Relaxed structures from a DFT study of EtSH adsorbed on α-cristobalite SiO2(101) with 4.9 F per nm²

They can include metastable forms and reference structures, such as a clean host or a free molecule. Learned potentials proposed many of the starting structures, and made any amorphous part.

A slab (C2F8H14O56SSi32), relaxed in r2SCAN+rVV10 with the first 40 atoms held:
113
Lattice="12.8567 0 0 -2.0524 12.6918 0 0 0 29" pbc="T T F"
H 7.08 2.814 5
H 3.353 5.987 5
H -0.375 9.16 5
H 8.755 12.333 5
H 1.73 0.184 5.474
H 10.859 3.357 5.474
H 7.132 6.53 5.474
H 3.405 9.703 5.474
O 5.86 1.102 6.332
O 2.133 4.275 6.332
O 11.262 7.448 6.332
O 7.535 10.621 6.332
Si 6.589 2.542 6.355
Si 2.862 5.715 6.355
Si -0.866 8.888 6.355
Si 8.264 12.061 6.355
Si 2.254 0.294 6.843
O 9.267 0.518 6.773
Si 11.383 3.467 6.843
O 5.539 3.691 6.773
Si 7.656 6.64 6.843
O 1.812 6.864 6.773
Si 3.929 9.813 6.843
O 10.941 10.037 6.773
O 0 2.816 6.898
O 9.129 5.989 6.898
O 5.402 9.162 6.898
O 1.675 12.335 6.898
Si 5.232 0.017 7.345
O 2.383 1.84 7.29
Si 1.505 3.19 7.345
O 11.512 5.013 7.29
Si 10.634 6.363 7.345
O 7.785 8.186 7.29
Si 6.907 9.536 7.345
O 4.058 11.358 7.29
O 7.806 2.577 7.414
O 4.078 5.75 7.414
O 0.351 8.923 7.414
O 9.48 12.096 7.414
Si 9.104 1.718 7.845
Si 5.376 4.892 7.844
Si 1.651 8.065 7.845
Si 10.778 11.237 7.846
O 10.408 2.673 7.866
O 6.68 5.846 7.866
O 2.953 9.022 7.864
O -0.775 12.192 7.865
O 5.255 0.642 8.836
O 1.532 3.819 8.834
O 10.662 6.987 8.836
O 6.941 10.17 8.831
O 8.9 1.123 9.33
O 5.171 4.294 9.327
O 1.465 7.469 9.329
O 10.576 10.644 9.331
Si 4.695 0.37 10.325
O 0.236 2.093 10.303
Si 0.965 3.536 10.317
O 9.337 5.277 10.3
Si 10.091 6.707 10.319
O 5.624 8.458 10.291
Si 6.373 9.89 10.314
O 1.891 11.632 10.323
O 3.659 1.535 10.738
O -0.096 4.678 10.727
O 9.051 7.871 10.724
O 5.33 11.05 10.723
Si 9.504 1.278 10.822
Si 5.775 4.451 10.818
Si 2.051 7.626 10.83
Si -1.681 10.792 10.827
O 10.973 0.617 10.898
O 7.239 3.778 10.9
O 3.525 6.97 10.925
O -0.212 10.131 10.905
O 9.646 2.832 11.237
O 5.93 6.007 11.222
O 2.192 9.181 11.233
O -1.538 12.344 11.247
Si 12.484 0.99 11.307
Si 8.749 4.164 11.303
Si 5.043 7.345 11.299
Si 1.296 10.511 11.319
O 5.909 0.404 11.389
O 2.173 3.581 11.386
O 11.29 6.726 11.397
O 7.576 9.916 11.388
O 8.515 0.506 11.831
Si 3.485 2.743 11.796
O 4.781 3.695 11.832
Si -0.248 5.889 11.788
O 1.046 6.832 11.797
Si 8.886 9.07 11.793
O 10.183 10.019 11.83
Si 5.165 12.249 11.792
F 12.529 1.575 12.765
F 8.793 4.741 12.765
F 5.145 7.92 12.761
F 1.342 11.084 12.781
F 3.284 2.167 13.24
F -0.425 5.299 13.23
F 8.681 8.476 13.227
F 4.964 11.651 13.226
H 3.206 5.759 13.264
C 3.02 5.772 14.341
H 2.154 5.131 14.52
H 3.637 8.047 14.711
H 4.493 4.27 14.816
S 2.449 7.433 14.832
H 5.095 5.93 14.923
C 4.232 5.289 15.114
H 4.038 5.296 16.187

A slab (C2F8H14O56SSi32), relaxed in r2SCAN+rVV10 with the first 40 atoms held:
113
Lattice="12.8567 0 0 -2.0524 12.6918 0 0 0 29" pbc="T T F"
H 7.08 2.814 5
H 3.353 5.987 5
H -0.375 9.16 5
H 8.755 12.333 5
H 1.73 0.184 5.474
H 10.859 3.357 5.474
H 7.132 6.53 5.474
H 3.405 9.703 5.474
O 5.86 1.102 6.332
O 2.133 4.275 6.332
O 11.262 7.448 6.332
O 7.535 10.621 6.332
Si 6.589 2.542 6.355
Si 2.862 5.715 6.355
Si -0.866 8.888 6.355
Si 8.264 12.061 6.355
Si 2.254 0.294 6.843
O 9.267 0.518 6.773
Si 11.383 3.467 6.843
O 5.539 3.691 6.773
Si 7.656 6.64 6.843
O 1.812 6.864 6.773
Si 3.929 9.813 6.843
O 10.941 10.037 6.773
O 0 2.816 6.898
O 9.129 5.989 6.898
O 5.402 9.162 6.898
O 1.675 12.335 6.898
Si 5.232 0.017 7.345
O 2.383 1.84 7.29
Si 1.505 3.19 7.345
O 11.512 5.013 7.29
Si 10.634 6.363 7.345
O 7.785 8.186 7.29
Si 6.907 9.536 7.345
O 4.058 11.358 7.29
O 7.806 2.577 7.414
O 4.078 5.75 7.414
O 0.351 8.923 7.414
O 9.48 12.096 7.414
Si 9.104 1.719 7.847
Si 5.376 4.892 7.844
Si 1.649 8.064 7.845
Si 10.778 11.237 7.845
O 10.409 2.672 7.865
O 6.68 5.847 7.866
O 2.953 9.019 7.866
O -0.774 12.192 7.866
O 5.262 0.645 8.834
O 1.541 3.816 8.836
O 10.667 6.993 8.833
O 6.932 10.164 8.835
O 8.902 1.131 9.334
O 5.17 4.3 9.328
O 1.448 7.468 9.329
O 10.576 10.64 9.329
Si 4.717 0.355 10.323
O 0.262 2.083 10.307
Si 0.989 3.525 10.323
O 9.396 5.24 10.287
Si 10.114 6.687 10.317
O 5.646 8.429 10.302
Si 6.382 9.869 10.323
O 1.924 11.611 10.312
O 3.668 1.506 10.746
O -0.061 4.674 10.743
O 9.057 7.83 10.742
Si 9.516 1.263 10.825
Si 5.792 4.443 10.814
Si 2.057 7.611 10.82
Si -1.67 10.778 10.819
O 5.324 11.006 10.755
O 10.993 0.614 10.872
O 7.264 3.794 10.862
O 3.528 6.95 10.888
O -0.196 10.124 10.881
O 2.201 9.163 11.245
Si 12.498 0.979 11.302
O 9.65 2.81 11.269
Si 8.768 4.152 11.303
O 5.93 5.992 11.251
Si 5.037 7.326 11.303
Si 1.311 10.499 11.304
O -1.528 12.328 11.251
O 5.935 0.393 11.379
O 2.199 3.562 11.391
O 11.326 6.731 11.382
O 7.599 9.897 11.38
O 8.557 0.443 11.818
Si 3.511 2.721 11.795
O 4.806 3.67 11.823
Si -0.225 5.886 11.797
O 1.075 6.831 11.829
Si 8.903 9.046 11.793
O 10.207 9.987 11.822
Si 5.181 12.229 11.801
F 8.818 4.797 12.738
F 12.534 1.558 12.763
F 5.074 7.904 12.766
F 1.343 11.075 12.767
F 3.328 2.147 13.245
F -0.429 5.308 13.239
F 8.697 8.47 13.236
F 4.958 11.669 13.247
H 5.928 1.873 14.031
H 6.293 4.682 13.966
S 7.112 2.432 14.33
C 6.475 4.069 14.85
H 8.451 4.844 15.274
H 5.526 3.91 15.36
C 7.484 4.736 15.766
H 7.134 5.733 16.039
H 7.626 4.155 16.677

A slab (C2F8H14O56SSi32), relaxed in r2SCAN+rVV10 with the first 40 atoms held:
113
Lattice="12.8567 0 0 -2.0524 12.6918 0 0 0 29" pbc="T T F"
H 7.08 2.814 5
H 3.353 5.987 5
H -0.375 9.16 5
H 8.755 12.333 5
H 1.73 0.184 5.474
H 10.859 3.357 5.474
H 7.132 6.53 5.474
H 3.405 9.703 5.474
O 5.86 1.102 6.332
O 2.133 4.275 6.332
O 11.262 7.448 6.332
O 7.535 10.621 6.332
Si 6.589 2.542 6.355
Si 2.862 5.715 6.355
Si -0.866 8.888 6.355
Si 8.264 12.061 6.355
Si 2.254 0.294 6.843
O 9.267 0.518 6.773
Si 11.383 3.467 6.843
O 5.539 3.691 6.773
Si 7.656 6.64 6.843
O 1.812 6.864 6.773
Si 3.929 9.813 6.843
O 10.941 10.037 6.773
O 0 2.816 6.898
O 9.129 5.989 6.898
O 5.402 9.162 6.898
O 1.675 12.335 6.898
Si 5.232 0.017 7.345
O 2.383 1.84 7.29
Si 1.505 3.19 7.345
O 11.512 5.013 7.29
Si 10.634 6.363 7.345
O 7.785 8.186 7.29
Si 6.907 9.536 7.345
O 4.058 11.358 7.29
O 7.806 2.577 7.414
O 4.078 5.75 7.414
O 0.351 8.923 7.414
O 9.48 12.096 7.414
Si 9.104 1.718 7.844
Si 5.376 4.891 7.845
Si 1.649 8.064 7.845
Si 10.778 11.238 7.847
O 10.407 2.674 7.865
O 6.68 5.846 7.866
O 2.953 9.019 7.866
O -0.773 12.191 7.865
O 5.267 0.642 8.836
O 1.538 3.82 8.833
O 10.662 6.992 8.834
O 6.936 10.162 8.835
O 8.9 1.122 9.326
O 5.174 4.296 9.33
O 1.446 7.468 9.329
O 10.575 10.651 9.334
Si 4.711 0.354 10.323
O 0.265 2.072 10.292
Si 0.983 3.518 10.318
O 9.362 5.268 10.299
Si 10.105 6.702 10.32
O 5.648 8.442 10.318
Si 6.39 9.878 10.326
O 1.926 11.606 10.306
O 3.662 1.506 10.739
O -0.073 4.663 10.739
O 9.052 7.846 10.743
O 5.342 11.03 10.747
Si 9.519 1.274 10.813
Si 5.782 4.441 10.821
Si 2.054 7.608 10.82
Si -1.67 10.783 10.826
O 10.992 0.626 10.865
O 7.252 3.779 10.89
O 3.528 6.954 10.885
O -0.194 10.132 10.876
O 9.661 2.828 11.229
O 5.925 5.992 11.246
O 2.196 9.159 11.25
Si 12.495 0.982 11.307
Si 8.762 4.157 11.298
Si 5.035 7.329 11.308
Si 1.311 10.5 11.302
O -1.534 12.33 11.271
O 5.917 0.387 11.394
O 2.195 3.564 11.383
O 11.32 6.726 11.381
O 7.606 9.917 11.385
O 8.523 0.511 11.818
Si 3.499 2.716 11.795
O 4.8 3.661 11.83
Si -0.231 5.878 11.791
O 1.072 6.82 11.822
Si 8.905 9.059 11.801
O 10.225 9.97 11.823
Si 5.183 12.246 11.795
F 12.561 1.618 12.746
F 8.807 4.727 12.764
F 5.067 7.9 12.772
F 1.349 11.079 12.763
F 3.295 2.135 13.236
F -0.436 5.298 13.233
F 8.684 8.479 13.239
F 5.002 11.674 13.246
H 10.187 2.177 13.815
S 8.83 11.951 14.29
H 7.533 11.608 14.372
H 8.834 1.457 14.698
C 9.856 1.829 14.793
C 10.781 0.754 15.331
H 11.81 1.111 15.374
H 9.842 2.688 15.468
H 10.496 0.451 16.338

A slab (C2F8H14O56SSi32), relaxed in r2SCAN+rVV10 with the first 40 atoms held:
113
Lattice="12.8567 0 0 -2.0524 12.6918 0 0 0 29" pbc="T T F"
H 7.08 2.814 5
H 3.353 5.987 5
H -0.375 9.16 5
H 8.755 12.333 5
H 1.73 0.184 5.474
H 10.859 3.357 5.474
H 7.132 6.53 5.474
H 3.405 9.703 5.474
O 5.86 1.102 6.332
O 2.133 4.275 6.332
O 11.262 7.448 6.332
O 7.535 10.621 6.332
Si 6.589 2.542 6.355
Si 2.862 5.715 6.355
Si -0.866 8.888 6.355
Si 8.264 12.061 6.355
Si 2.254 0.294 6.843
O 9.267 0.518 6.773
Si 11.383 3.467 6.843
O 5.539 3.691 6.773
Si 7.656 6.64 6.843
O 1.812 6.864 6.773
Si 3.929 9.813 6.843
O 10.941 10.037 6.773
O 0 2.816 6.898
O 9.129 5.989 6.898
O 5.402 9.162 6.898
O 1.675 12.335 6.898
Si 5.232 0.017 7.345
O 2.383 1.84 7.29
Si 1.505 3.19 7.345
O 11.512 5.013 7.29
Si 10.634 6.363 7.345
O 7.785 8.186 7.29
Si 6.907 9.536 7.345
O 4.058 11.358 7.29
O 7.806 2.577 7.414
O 4.078 5.75 7.414
O 0.351 8.923 7.414
O 9.48 12.096 7.414
Si 9.104 1.718 7.845
Si 5.377 4.892 7.845
Si 1.65 8.065 7.845
Si 10.778 11.238 7.845
O 10.408 2.673 7.866
O 6.681 5.847 7.864
O 2.953 9.021 7.865
O -0.775 12.192 7.866
O 5.256 0.644 8.835
O 1.532 3.818 8.834
O 10.665 6.988 8.836
O 6.938 10.168 8.832
O 8.9 1.123 9.329
O 5.18 4.298 9.329
O 1.455 7.471 9.331
O 10.575 10.642 9.329
Si 4.695 0.359 10.32
O 0.219 2.102 10.302
Si 0.966 3.535 10.317
O 9.355 5.276 10.31
Si 10.099 6.71 10.321
O 5.623 8.447 10.285
Si 6.369 9.88 10.314
O 1.901 11.614 10.304
O 3.64 1.506 10.736
O -0.077 4.694 10.729
O 9.058 7.871 10.727
O 5.326 11.041 10.726
Si 9.5 1.275 10.823
Si 5.779 4.454 10.825
Si 2.052 7.623 10.826
Si -1.682 10.794 10.823
O 10.969 0.611 10.9
O 7.247 3.79 10.908
O 3.519 6.961 10.92
O -0.213 10.131 10.9
O 9.648 2.828 11.238
O 5.923 6.009 11.23
O 2.19 9.175 11.248
O -1.535 12.349 11.236
Si 12.48 0.99 11.304
Si 8.758 4.165 11.313
Si 5.036 7.345 11.308
Si 1.297 10.509 11.308
O 5.903 0.395 11.388
O 2.173 3.563 11.387
O 11.306 6.741 11.392
O 7.574 9.909 11.387
O 8.51 0.502 11.828
Si 3.486 2.722 11.787
O 4.785 3.662 11.809
Si -0.239 5.898 11.792
O 1.057 6.848 11.825
Si 8.887 9.072 11.795
O 10.182 10.026 11.829
Si 5.162 12.242 11.792
F 5.095 7.97 12.748
F 12.531 1.569 12.765
F 8.818 4.737 12.775
F 1.341 11.091 12.768
F 3.294 2.154 13.237
F -0.423 5.311 13.234
F 8.693 8.481 13.231
F 4.96 11.652 13.228
H 2.965 5.354 13.355
C 3.1 5.455 14.435
H 3.114 7.624 14.44
H 4.993 3.999 14.649
H 1.519 6.893 14.671
S 4.878 5.322 14.843
H 2.571 4.637 14.922
C 2.578 6.799 14.913
H 2.694 6.899 15.992
